Relaxed structures from a DFT study of an adatom of Mo on free-standing monolayer 2H-MoS2

They can include metastable forms and reference structures, such as a clean host or a free molecule. Learned potentials proposed many of the starting structures, and made any amorphous part.

A slab (Mo37S72, charge +2, net moment 4 μB), relaxed in r2SCAN+rVV10:
109
Lattice="19.0338 0 0 -9.5169 16.4837 0 0 0 19" pbc="T T F"
S 7.93 4.573 7.145
S 11.102 4.573 7.144
S -3.174 7.322 7.143
S 0.001 7.319 7.147
S 3.175 7.321 7.145
S 6.346 7.319 7.142
S 9.516 7.318 7.139
S 12.688 7.32 7.14
S -4.762 10.073 7.145
S -1.588 10.076 7.142
S 1.59 10.076 7.144
S 4.763 10.074 7.148
S 0.001 12.828 7.149
S 0.001 1.824 7.215
S 3.173 1.827 7.191
S 6.341 1.832 7.165
S 9.516 1.831 7.151
S 12.691 1.831 7.163
S 15.859 1.826 7.186
S -1.59 4.569 7.166
S 1.591 4.567 7.169
S 4.76 4.57 7.159
S 14.273 4.571 7.156
S 7.933 10.067 7.152
S 11.101 10.067 7.15
S -6.357 12.824 7.175
S -3.183 12.831 7.158
S 3.186 12.831 7.161
S 6.361 12.825 7.179
S 9.516 12.813 7.17
S -7.935 15.573 7.227
S -4.774 15.582 7.187
S -1.59 15.573 7.157
S 1.591 15.573 7.158
S 4.776 15.583 7.189
S 7.937 15.573 7.23
Mo 6.35 0.004 8.727
Mo 9.517 0.003 8.712
Mo 12.684 0.005 8.727
Mo 7.934 2.749 8.712
Mo 11.099 2.749 8.711
Mo 4.768 2.752 8.734
Mo 14.266 2.753 8.731
Mo 17.43 2.759 8.748
Mo 0 5.495 8.716
Mo 3.179 5.499 8.714
Mo 6.349 5.493 8.705
Mo 9.517 5.491 8.7
Mo 12.684 5.494 8.703
Mo 15.855 5.5 8.711
Mo -1.587 8.242 8.699
Mo 1.589 8.242 8.7
Mo 4.762 8.238 8.701
Mo 7.932 8.231 8.701
Mo 11.102 8.231 8.699
Mo 14.273 8.239 8.698
Mo -3.175 10.989 8.703
Mo 0.001 10.991 8.699
Mo 3.177 10.989 8.705
Mo 6.347 10.976 8.715
Mo 9.517 10.969 8.721
Mo 12.689 10.976 8.712
Mo -4.764 13.737 8.729
Mo -1.587 13.739 8.71
Mo 1.588 13.74 8.711
Mo 4.766 13.738 8.733
Mo 0.001 0.004 8.767
Mo 3.181 0.017 8.773
Mo 15.854 0.025 8.773
Mo 1.601 2.759 8.753
Mo 7.955 13.703 8.755
Mo 11.085 13.703 8.75
S 6.363 1.838 10.281
S 9.517 1.834 10.269
S 12.67 1.84 10.28
S -0.005 1.907 10.332
S 3.197 1.86 10.31
S 15.836 1.865 10.309
S -1.598 4.612 10.28
S 1.597 4.613 10.283
S 4.771 4.596 10.274
S 7.936 4.582 10.263
S 11.098 4.583 10.262
S 14.263 4.597 10.271
S -3.175 7.336 10.259
S 0 7.337 10.26
S 3.176 7.336 10.261
S 6.347 7.323 10.259
S 9.518 7.317 10.258
S 12.688 7.323 10.257
S 7.927 10.045 10.269
S 11.109 10.045 10.267
S -4.753 10.062 10.261
S -1.585 10.073 10.255
S 1.586 10.074 10.257
S 4.754 10.062 10.264
S -6.333 12.786 10.283
S -3.166 12.813 10.269
S 0.001 12.817 10.262
S 3.168 12.814 10.271
S 6.336 12.787 10.286
S 9.521 12.764 10.306
S -7.892 15.514 10.343
S 7.9 15.524 10.339
S -4.727 15.564 10.295
S -1.576 15.565 10.273
S 1.576 15.566 10.273
S 4.729 15.567 10.295
Mo 9.507 16.415 11.861

A slab (Mo37S72, charge +2, net moment 2 μB), relaxed in r2SCAN+rVV10:
109
Lattice="19.0338 0 0 -9.5169 16.4837 0 0 0 19" pbc="T T F"
S -0.003 1.83 7.244
S 3.181 1.838 7.203
S 6.348 1.836 7.196
S 9.52 1.835 7.191
S 12.692 1.838 7.205
S 15.86 1.838 7.223
S -1.589 4.564 7.232
S 1.587 4.569 7.22
S 4.763 4.58 7.198
S 7.935 4.582 7.19
S 11.106 4.582 7.195
S 14.275 4.578 7.213
S -3.174 7.32 7.209
S -0.003 7.312 7.211
S 3.173 7.322 7.197
S 6.349 7.327 7.193
S 9.521 7.327 7.196
S 12.689 7.326 7.203
S -4.764 10.073 7.209
S -1.591 10.069 7.202
S 1.586 10.069 7.197
S 4.762 10.071 7.197
S 7.938 10.073 7.208
S 11.102 10.074 7.213
S -6.359 12.823 7.23
S -3.184 12.823 7.207
S -0.002 12.82 7.195
S 3.18 12.823 7.2
S 6.357 12.819 7.219
S 9.521 12.818 7.228
S -7.93 15.563 7.242
S -4.763 15.573 7.214
S -1.587 15.569 7.194
S 1.587 15.571 7.194
S 4.762 15.578 7.215
S 7.924 15.562 7.238
Mo 9.517 0.004 8.749
Mo 7.936 2.752 8.749
Mo 3.184 0.036 8.779
Mo 6.353 0.006 8.757
Mo 12.679 0.005 8.76
Mo 15.845 0.024 8.788
Mo 1.621 2.735 8.785
Mo 17.426 2.737 8.806
Mo 4.771 2.754 8.764
Mo 11.1 2.752 8.754
Mo 14.266 2.753 8.778
Mo 0.001 5.486 8.778
Mo 3.182 5.497 8.761
Mo 6.352 5.496 8.75
Mo 9.518 5.495 8.751
Mo 12.685 5.496 8.761
Mo 15.855 5.495 8.775
Mo -1.587 8.238 8.763
Mo 1.588 8.238 8.757
Mo 4.762 8.239 8.752
Mo 7.933 8.237 8.756
Mo 11.102 8.237 8.762
Mo 14.273 8.239 8.764
Mo -3.175 10.988 8.762
Mo 0 10.988 8.753
Mo 3.174 10.987 8.753
Mo 6.345 10.979 8.764
Mo 9.517 10.979 8.78
Mo 12.688 10.982 8.774
Mo -4.764 13.74 8.774
Mo -1.587 13.739 8.754
Mo 1.586 13.738 8.751
Mo 4.761 13.738 8.766
Mo 7.94 13.713 8.795
Mo 11.09 13.722 8.808
Mo 9.514 16.48 8.762
S 6.364 1.838 10.313
S 9.516 1.834 10.308
S 12.668 1.835 10.321
S 3.209 1.85 10.341
S -1.597 4.594 10.339
S 1.606 4.589 10.325
S 4.775 4.59 10.315
S 7.936 4.581 10.308
S 11.096 4.58 10.313
S 14.26 4.589 10.329
S -3.175 7.332 10.324
S 0.003 7.329 10.322
S 3.178 7.33 10.313
S 6.347 7.323 10.31
S 9.515 7.319 10.314
S 12.686 7.324 10.32
S -4.753 10.067 10.323
S -1.583 10.075 10.315
S 1.587 10.073 10.31
S 4.752 10.064 10.313
S 7.924 10.054 10.323
S 11.106 10.055 10.329
S -6.331 12.802 10.338
S -3.166 12.822 10.318
S 0 12.821 10.308
S 3.166 12.817 10.312
S 6.327 12.795 10.327
S -4.735 15.579 10.32
S -1.578 15.57 10.31
S 1.575 15.567 10.31
S 4.729 15.568 10.323
S 7.894 15.554 10.345
S 0.019 1.846 10.376
S 15.829 1.844 10.352
S 9.514 12.788 10.354
S -7.897 15.578 10.365
Mo -9.512 16.48 11.81

A slab (Mo37S72, charge +2), relaxed in r2SCAN+rVV10:
109
Lattice="19.0338 0 0 -9.5169 16.4837 0 0 0 19" pbc="T T F"
S 3.179 1.835 7.274
S 6.347 1.835 7.27
S 9.518 1.834 7.264
S 12.689 1.835 7.273
S 15.854 1.836 7.277
S 0 1.859 7.274
S -1.591 4.583 7.283
S 1.591 4.584 7.281
S 4.762 4.578 7.27
S 7.933 4.579 7.262
S 11.103 4.579 7.263
S 14.272 4.578 7.274
S -3.175 7.325 7.27
S 0 7.322 7.274
S 3.175 7.326 7.268
S 6.348 7.324 7.263
S 9.518 7.324 7.262
S 12.688 7.324 7.266
S -4.759 10.07 7.269
S -1.587 10.072 7.268
S 1.588 10.072 7.267
S 4.76 10.071 7.267
S 7.934 10.07 7.271
S 11.102 10.07 7.272
S -6.342 12.813 7.28
S -3.175 12.821 7.272
S 0.001 12.821 7.267
S 3.176 12.822 7.272
S 6.343 12.814 7.28
S 9.517 12.812 7.275
S -7.907 15.554 7.273
S -4.751 15.569 7.279
S -1.584 15.57 7.267
S 1.585 15.57 7.268
S 4.752 15.57 7.282
S 7.906 15.554 7.274
Mo 0 0 8.779
Mo 3.19 0.016 8.845
Mo 6.354 0.004 8.829
Mo 9.517 0.004 8.824
Mo 12.68 0.004 8.831
Mo 15.844 0.016 8.847
Mo 1.61 2.754 8.846
Mo 4.766 2.751 8.835
Mo 7.935 2.751 8.823
Mo 11.1 2.751 8.824
Mo 14.268 2.751 8.839
Mo 17.425 2.754 8.848
Mo 0.001 5.495 8.837
Mo 3.181 5.5 8.83
Mo 6.351 5.495 8.822
Mo 9.517 5.494 8.82
Mo 12.684 5.495 8.825
Mo 15.854 5.5 8.833
Mo -1.588 8.241 8.827
Mo 1.589 8.241 8.826
Mo 4.762 8.239 8.823
Mo 7.933 8.236 8.823
Mo 11.102 8.236 8.824
Mo 14.272 8.239 8.826
Mo -3.173 10.987 8.826
Mo 0.001 10.989 8.824
Mo 3.174 10.987 8.825
Mo 6.344 10.979 8.83
Mo 9.518 10.98 8.836
Mo 12.691 10.979 8.83
Mo -4.757 13.735 8.835
Mo -1.585 13.738 8.825
Mo 1.586 13.738 8.826
Mo 4.758 13.735 8.836
Mo 7.937 13.712 8.846
Mo 11.098 13.712 8.846
S 0.001 1.826 10.36
S 3.195 1.844 10.402
S 6.36 1.836 10.385
S 9.516 1.835 10.381
S 12.674 1.836 10.388
S 15.84 1.843 10.405
S -1.597 4.599 10.394
S 1.6 4.599 10.392
S 4.772 4.589 10.385
S 7.935 4.581 10.379
S 11.098 4.581 10.381
S 14.263 4.589 10.389
S -3.176 7.333 10.386
S 0.001 7.333 10.387
S 3.178 7.332 10.384
S 6.349 7.324 10.38
S 9.517 7.32 10.38
S 12.686 7.324 10.382
S -4.754 10.066 10.385
S -1.585 10.074 10.382
S 1.586 10.074 10.381
S 4.756 10.065 10.383
S 7.928 10.057 10.386
S 11.106 10.058 10.387
S -6.332 12.8 10.391
S -3.166 12.817 10.385
S 0 12.82 10.381
S 3.167 12.816 10.385
S 6.333 12.799 10.391
S 9.518 12.795 10.403
S -7.934 15.57 10.358
S -4.734 15.568 10.39
S -1.578 15.568 10.383
S 1.578 15.568 10.384
S 4.735 15.567 10.392
S 7.935 15.569 10.359
Mo 0 -0.002 11.738

A slab (Mo37S72, net moment 4 μB), relaxed in r2SCAN+rVV10:
109
Lattice="19.0338 0 0 -9.5169 16.4837 0 0 0 19" pbc="T T F"
S 0.007 1.812 7.306
S 3.167 1.82 7.3
S 6.337 1.833 7.278
S 9.509 1.836 7.265
S 12.686 1.834 7.267
S 15.864 1.832 7.281
S -1.579 4.572 7.275
S 1.591 4.572 7.283
S 4.759 4.579 7.285
S 7.926 4.585 7.278
S 11.096 4.585 7.267
S 14.276 4.582 7.263
S -3.169 7.325 7.265
S 0.007 7.322 7.27
S 3.18 7.325 7.284
S 6.352 7.336 7.3
S 9.509 7.338 7.294
S 12.687 7.331 7.271
S -4.765 10.077 7.28
S -1.584 10.071 7.265
S 1.596 10.071 7.275
S 4.778 10.077 7.306
S 7.947 10.088 7.344
S 11.091 10.088 7.32
S -6.364 12.824 7.32
S -3.178 12.82 7.272
S -0.002 12.819 7.263
S 3.173 12.819 7.281
S -7.935 15.546 7.344
S -4.772 15.569 7.294
S -1.595 15.571 7.267
S 1.582 15.57 7.267
S 4.757 15.569 7.287
S 6.355 12.821 7.355
S 9.49 12.836 7.43
S 7.936 15.558 7.355
Mo 6.345 0.001 8.834
Mo 9.511 0.003 8.82
Mo 12.677 0.007 8.83
Mo 4.759 2.748 8.843
Mo 7.928 2.749 8.829
Mo -1.588 2.751 8.843
Mo 11.098 2.751 8.82
Mo 14.269 2.757 8.825
Mo -3.17 5.495 8.822
Mo 0.002 5.495 8.831
Mo 3.173 5.494 8.84
Mo 6.344 5.494 8.843
Mo 9.516 5.494 8.834
Mo 12.69 5.494 8.821
Mo -4.751 8.238 8.826
Mo -1.582 8.24 8.821
Mo 1.587 8.24 8.832
Mo 11.113 8.23 8.846
Mo -3.165 10.985 8.826
Mo 0 10.987 8.822
Mo 3.169 10.989 8.844
Mo -4.744 13.734 8.846
Mo -1.585 13.736 8.821
Mo 1.575 13.737 8.825
Mo 0.017 0.006 8.888
Mo 3.177 0 8.873
Mo 15.834 0.024 8.855
Mo 1.588 2.753 8.852
Mo 4.755 8.238 8.852
Mo 7.934 8.238 8.873
Mo -6.33 10.981 8.864
Mo 6.348 10.971 8.888
Mo 9.537 10.965 8.928
Mo -7.9 13.732 8.928
Mo 4.724 13.749 8.856
Mo 7.89 13.76 8.923
S 3.18 1.845 10.41
S 6.351 1.832 10.39
S 9.516 1.832 10.378
S 12.678 1.842 10.379
S 0.002 1.861 10.416
S 15.842 1.864 10.397
S -1.589 4.589 10.387
S 1.585 4.59 10.398
S 4.758 4.579 10.397
S 7.933 4.574 10.39
S 11.107 4.576 10.38
S 14.274 4.586 10.378
S -3.165 7.323 10.378
S -0.002 7.327 10.384
S 3.162 7.322 10.398
S 6.337 7.313 10.411
S 9.528 7.308 10.406
S 12.706 7.311 10.386
S 11.151 10.02 10.432
S -4.732 10.058 10.395
S -1.58 10.069 10.379
S 1.576 10.071 10.387
S 4.734 10.057 10.416
S -6.275 12.806 10.432
S -3.151 12.813 10.386
S -0.007 12.818 10.378
S 3.134 12.821 10.398
S -4.737 15.567 10.406
S -1.582 15.566 10.38
S 1.571 15.572 10.379
S 4.726 15.587 10.402
S 7.926 10.048 10.455
S 6.248 12.805 10.486
S -7.911 15.585 10.455
S 7.896 15.661 10.485
S 9.809 12.652 10.713
Mo 8.053 13.667 11.737

A slab (Mo37S72, net moment 6 μB), relaxed in r2SCAN+rVV10:
109
Lattice="19.0338 0 0 -9.5169 16.4837 0 0 0 19" pbc="T T F"
S 0 1.822 7.088
S 3.171 1.829 7.076
S 6.344 1.831 7.069
S 9.518 1.83 7.071
S 12.69 1.828 7.079
S 15.861 1.821 7.09
S -1.586 4.572 7.076
S 1.586 4.577 7.073
S 4.759 4.579 7.07
S 7.931 4.579 7.07
S 11.103 4.578 7.071
S 14.275 4.576 7.074
S -3.173 7.325 7.07
S 0.001 7.326 7.071
S 3.174 7.328 7.074
S 6.346 7.328 7.079
S 9.515 7.327 7.078
S 12.687 7.327 7.073
S -4.764 10.076 7.076
S -1.586 10.075 7.071
S 1.592 10.077 7.079
S 4.767 10.078 7.093
S 7.93 10.075 7.097
S 11.094 10.076 7.089
S -6.352 12.826 7.088
S -3.174 12.822 7.073
S 0.003 12.822 7.075
S 3.18 12.826 7.093
S 6.355 12.827 7.131
S 9.505 12.826 7.13
S -7.933 15.567 7.095
S -4.761 15.568 7.077
S -1.585 15.568 7.071
S 1.589 15.568 7.08
S 4.76 15.566 7.1
S 7.929 15.554 7.13
Mo 3.178 0.004 8.638
Mo 6.347 0.001 8.627
Mo 9.515 0 8.629
Mo 12.683 0.003 8.643
Mo -1.586 2.747 8.641
Mo 4.76 2.749 8.627
Mo 7.931 2.747 8.625
Mo 11.101 2.748 8.629
Mo 1.589 2.75 8.634
Mo 14.273 2.75 8.636
Mo -3.172 5.495 8.628
Mo 0 5.495 8.628
Mo 3.173 5.494 8.627
Mo 6.344 5.491 8.628
Mo 9.517 5.491 8.628
Mo 12.689 5.494 8.628
Mo -4.758 8.241 8.628
Mo -1.586 8.242 8.625
Mo 1.585 8.241 8.629
Mo 4.757 8.237 8.637
Mo 7.931 8.234 8.641
Mo 11.104 8.237 8.635
Mo -6.345 10.989 8.641
Mo -3.172 10.989 8.628
Mo -0.001 10.989 8.63
Mo 3.172 10.989 8.645
Mo -4.754 13.737 8.634
Mo -1.586 13.737 8.628
Mo 1.582 13.738 8.639
Mo 0.013 0.004 8.658
Mo 15.849 0.005 8.661
Mo 6.347 10.976 8.662
Mo 9.515 10.974 8.659
Mo -7.92 13.745 8.658
Mo 4.749 13.744 8.663
Mo 7.93 13.736 8.693
S 0.007 1.85 10.201
S 3.18 1.839 10.189
S 6.347 1.833 10.182
S 9.514 1.833 10.183
S 12.682 1.839 10.192
S 15.856 1.851 10.203
S -1.586 4.585 10.187
S 1.587 4.584 10.185
S 4.759 4.578 10.183
S 7.931 4.575 10.182
S 11.102 4.578 10.184
S 14.274 4.584 10.186
S -3.171 7.327 10.183
S -0.002 7.326 10.183
S 3.168 7.321 10.187
S 6.342 7.314 10.192
S 9.52 7.315 10.191
S 12.693 7.322 10.186
S 7.932 10.049 10.216
S -4.753 10.07 10.187
S -1.587 10.071 10.183
S 1.579 10.069 10.19
S 4.746 10.057 10.205
S 11.116 10.057 10.202
S -6.325 12.817 10.201
S -3.168 12.819 10.186
S -0.006 12.819 10.188
S 3.152 12.817 10.206
S -7.911 15.579 10.213
S -4.749 15.571 10.189
S -1.587 15.568 10.184
S 1.575 15.571 10.193
S 4.74 15.579 10.217
S 6.302 12.794 10.272
S 9.562 12.794 10.266
S 7.932 15.619 10.268
Mo 7.936 13.736 11.931

A slab (Mo37S72, net moment 4 μB), relaxed in r2SCAN+rVV10:
109
Lattice="19.0338 0 0 -9.5169 16.4837 0 0 0 19" pbc="T T F"
S 3.18 1.818 7.302
S 6.35 1.823 7.275
S 9.524 1.825 7.278
S 12.703 1.827 7.316
S 1.579 4.591 7.298
S 4.761 4.578 7.266
S 7.939 4.576 7.263
S 11.115 4.576 7.283
S 14.288 4.572 7.324
S -3.168 7.307 7.313
S -0.009 7.311 7.303
S 3.168 7.334 7.27
S 6.348 7.33 7.261
S 9.526 7.328 7.269
S 12.699 7.325 7.29
S -4.759 10.074 7.297
S -1.591 10.067 7.295
S 1.58 10.074 7.282
S 4.755 10.079 7.272
S 7.935 10.08 7.278
S 11.11 10.079 7.288
S -6.361 12.836 7.315
S -3.182 12.822 7.297
S -0.002 12.821 7.289
S 3.177 12.83 7.297
S 6.343 12.828 7.308
S 9.523 12.83 7.319
S -4.779 15.57 7.308
S -1.589 15.564 7.287
S 1.597 15.569 7.3
S -0.011 1.825 7.421
S 15.885 1.821 7.425
S -1.585 4.526 7.378
S -7.982 15.598 7.385
S 4.788 15.584 7.356
S 7.932 15.585 7.421
Mo 6.346 -0.001 8.844
Mo 7.935 2.747 8.825
Mo 11.094 2.747 8.846
Mo 4.777 2.753 8.833
Mo 3.186 5.509 8.83
Mo 6.351 5.497 8.815
Mo 9.518 5.495 8.825
Mo 1.587 8.244 8.839
Mo 4.761 8.243 8.82
Mo 7.933 8.239 8.822
Mo 11.105 8.241 8.836
Mo -0.002 10.989 8.844
Mo 3.169 10.986 8.838
Mo 6.339 10.976 8.839
Mo 9.52 10.978 8.849
Mo -1.588 13.735 8.846
Mo -0.003 16.482 8.842
Mo 3.18 0.007 8.888
Mo 1.642 2.782 8.858
Mo 14.244 2.763 8.894
Mo -3.174 5.497 8.893
Mo 0.009 5.502 8.884
Mo 12.685 5.501 8.853
Mo -4.758 8.243 8.854
Mo -1.585 8.243 8.86
Mo -6.344 10.99 8.855
Mo -3.173 10.989 8.851
Mo -4.76 13.738 8.863
Mo 1.581 13.733 8.85
Mo 4.75 13.727 8.878
Mo 7.926 13.69 8.885
Mo 11.1 13.732 8.894
Mo 3.163 16.479 8.881
Mo 19.018 0.014 8.986
Mo -1.573 2.744 8.987
Mo 6.322 16.463 8.972
S 6.36 1.839 10.39
S 9.504 1.833 10.393
S 12.642 1.835 10.429
S 3.226 1.857 10.417
S 1.633 4.618 10.415
S 4.778 4.592 10.38
S 7.931 4.583 10.376
S 11.087 4.585 10.396
S 14.246 4.609 10.437
S -3.174 7.345 10.426
S 0.011 7.346 10.417
S 3.186 7.336 10.385
S 6.348 7.324 10.373
S 9.512 7.323 10.382
S 12.68 7.334 10.403
S -4.758 10.074 10.409
S -1.584 10.079 10.407
S 1.587 10.072 10.395
S 4.753 10.058 10.388
S 7.927 10.053 10.391
S 11.105 10.06 10.402
S -6.333 12.81 10.427
S -3.168 12.82 10.409
S -0.005 12.817 10.402
S 3.154 12.801 10.411
S 6.323 12.769 10.423
S 9.524 12.774 10.433
S -4.74 15.568 10.421
S -1.587 15.568 10.4
S 1.562 15.559 10.414
S -1.58 4.621 10.477
S 4.703 15.533 10.467
S -7.905 15.557 10.477
S 15.741 1.859 10.573
S 0.171 1.957 10.601
S 7.874 15.418 10.575
Mo 17.541 0.922 11.739

A slab (Mo37S72, net moment 2 μB), relaxed in r2SCAN+rVV10:
109
Lattice="19.0338 0 0 -9.5169 16.4837 0 0 0 19" pbc="T T F"
S 3.171 1.821 7.338
S 6.34 1.83 7.315
S 9.514 1.831 7.303
S 12.69 1.826 7.308
S 15.868 1.823 7.327
S -1.58 4.567 7.315
S 1.589 4.571 7.319
S 4.759 4.577 7.317
S 7.928 4.582 7.31
S 11.099 4.581 7.301
S 14.277 4.579 7.299
S -3.171 7.326 7.302
S 0.004 7.322 7.307
S 3.176 7.325 7.317
S 6.349 7.334 7.329
S 9.51 7.336 7.323
S 12.687 7.333 7.305
S -4.769 10.082 7.32
S -1.587 10.073 7.306
S 1.593 10.073 7.315
S 4.77 10.075 7.342
S -3.18 12.822 7.315
S -0.001 12.819 7.307
S 3.178 12.819 7.33
S -4.768 15.569 7.337
S -1.591 15.568 7.309
S 1.588 15.566 7.312
S 4.762 15.564 7.336
S 0.008 1.808 7.352
S 7.944 10.086 7.371
S 11.088 10.095 7.352
S -6.37 12.832 7.364
S 6.356 12.82 7.4
S 7.945 15.547 7.418
S -7.93 15.554 7.39
S 9.473 12.857 7.485
Mo 0.037 0.007 8.942
Mo 3.185 0.005 8.916
Mo 6.35 0.001 8.875
Mo 9.515 0.001 8.862
Mo 12.681 0.003 8.877
Mo 15.833 0.015 8.905
Mo -1.585 2.749 8.888
Mo 4.763 2.75 8.879
Mo 7.932 2.748 8.864
Mo 11.101 2.749 8.857
Mo 1.592 2.755 8.891
Mo 14.27 2.756 8.863
Mo -3.171 5.495 8.859
Mo 0.001 5.495 8.868
Mo 3.173 5.494 8.873
Mo 6.345 5.493 8.873
Mo 9.518 5.492 8.865
Mo 12.69 5.495 8.855
Mo -4.755 8.24 8.862
Mo -1.585 8.24 8.859
Mo 1.585 8.239 8.868
Mo 4.753 8.234 8.884
Mo 7.931 8.235 8.9
Mo 11.11 8.233 8.877
Mo -6.338 10.986 8.903
Mo -3.169 10.987 8.868
Mo -0.002 10.986 8.864
Mo 3.167 10.985 8.886
Mo 6.346 10.96 8.922
Mo -4.745 13.735 8.891
Mo -1.585 13.735 8.864
Mo 1.575 13.735 8.87
Mo 4.734 13.748 8.907
Mo 9.522 10.963 8.954
Mo -7.9 13.75 8.972
Mo 7.865 13.756 8.991
S 6.355 1.835 10.428
S 9.519 1.833 10.416
S 12.68 1.843 10.419
S 15.839 1.867 10.438
S -1.589 4.591 10.426
S 1.587 4.593 10.434
S 4.761 4.581 10.43
S 7.935 4.574 10.422
S 11.107 4.577 10.413
S 14.272 4.588 10.414
S -3.169 7.324 10.415
S -0.004 7.327 10.421
S 3.162 7.32 10.431
S 6.338 7.311 10.441
S 9.527 7.307 10.435
S 12.701 7.313 10.42
S -4.739 10.059 10.433
S -1.584 10.067 10.419
S 1.573 10.067 10.428
S -3.152 12.813 10.43
S -0.008 12.816 10.422
S 3.136 12.818 10.441
S -4.73 15.57 10.449
S -1.579 15.567 10.422
S 1.573 15.57 10.424
S 0.011 1.872 10.46
S 3.187 1.851 10.45
S 4.732 10.048 10.453
S 7.924 10.041 10.487
S 11.138 10.023 10.463
S -6.281 12.809 10.476
S -7.894 15.592 10.506
S 4.728 15.584 10.458
S 6.249 12.771 10.555
S 7.912 15.727 10.601
S 9.782 12.654 10.756
Mo 8.024 13.702 11.701

A slab (Mo37S72, charge +1, net moment 5 μB), relaxed in r2SCAN+rVV10:
109
Lattice="19.0338 0 0 -9.5169 16.4837 0 0 0 19" pbc="T T F"
S 9.518 1.833 7.146
S 7.932 4.578 7.145
S 11.103 4.579 7.146
S -3.174 7.324 7.147
S 0 7.32 7.15
S 3.174 7.324 7.146
S 6.347 7.324 7.145
S 9.517 7.324 7.145
S 12.687 7.325 7.146
S -4.761 10.073 7.147
S -1.587 10.073 7.145
S 1.587 10.073 7.145
S 4.761 10.073 7.146
S 0 12.822 7.146
S -1.587 15.569 7.148
S 1.588 15.57 7.147
S 0.001 1.814 7.221
S 3.174 1.831 7.173
S 6.344 1.833 7.153
S 12.691 1.834 7.154
S 15.862 1.832 7.174
S -1.588 4.571 7.163
S 1.589 4.571 7.162
S 4.761 4.576 7.152
S 14.274 4.576 7.153
S 7.934 10.072 7.152
S 11.1 10.072 7.153
S -6.352 12.822 7.163
S -3.177 12.823 7.151
S 3.177 12.824 7.15
S 6.352 12.823 7.162
S 9.517 12.82 7.172
S -7.946 15.576 7.221
S -4.764 15.573 7.163
S 4.765 15.574 7.164
S 7.947 15.577 7.222
Mo 3.191 0.008 8.74
Mo 6.352 0.002 8.711
Mo 9.518 0.001 8.703
Mo 12.683 0.002 8.711
Mo 15.844 0.009 8.74
Mo 7.934 2.749 8.704
Mo 11.101 2.749 8.705
Mo 1.605 2.759 8.739
Mo 4.767 2.752 8.719
Mo 14.268 2.752 8.72
Mo 17.432 2.759 8.74
Mo 0.001 5.495 8.715
Mo 3.178 5.499 8.709
Mo 6.349 5.495 8.704
Mo 9.517 5.494 8.702
Mo 12.686 5.496 8.705
Mo 15.857 5.499 8.71
Mo -1.587 8.242 8.703
Mo 1.588 8.242 8.702
Mo 4.761 8.241 8.701
Mo 7.932 8.238 8.704
Mo 11.102 8.238 8.704
Mo 14.274 8.241 8.702
Mo -3.173 10.988 8.703
Mo 0 10.989 8.701
Mo 3.173 10.988 8.702
Mo 6.344 10.982 8.709
Mo 9.517 10.979 8.718
Mo 12.69 10.982 8.71
Mo -4.758 13.735 8.716
Mo -1.585 13.737 8.704
Mo 1.586 13.737 8.703
Mo 4.758 13.736 8.715
Mo 7.929 13.716 8.739
Mo 11.105 13.715 8.739
Mo 0.001 0 8.791
S 3.196 1.844 10.288
S 6.359 1.835 10.267
S 9.518 1.832 10.26
S 12.676 1.835 10.267
S 15.84 1.845 10.289
S 0.002 1.923 10.337
S -1.597 4.607 10.277
S 1.599 4.607 10.276
S 4.769 4.589 10.266
S 7.935 4.58 10.26
S 11.1 4.581 10.26
S 14.266 4.59 10.267
S -3.175 7.333 10.261
S 0.001 7.333 10.262
S 3.176 7.333 10.26
S 6.346 7.325 10.259
S 9.517 7.322 10.26
S 12.688 7.325 10.26
S -4.754 10.067 10.261
S -1.585 10.074 10.258
S 1.586 10.074 10.258
S 4.755 10.067 10.26
S 7.927 10.059 10.266
S 11.107 10.059 10.267
S -6.327 12.796 10.277
S -3.166 12.817 10.263
S 0.001 12.819 10.259
S 3.167 12.817 10.262
S 6.327 12.796 10.277
S 9.517 12.795 10.288
S -7.852 15.521 10.336
S 7.853 15.522 10.337
S -4.729 15.564 10.277
S -1.578 15.567 10.262
S 1.579 15.567 10.262
S 4.73 15.564 10.277
Mo 0.002 -0.001 11.855
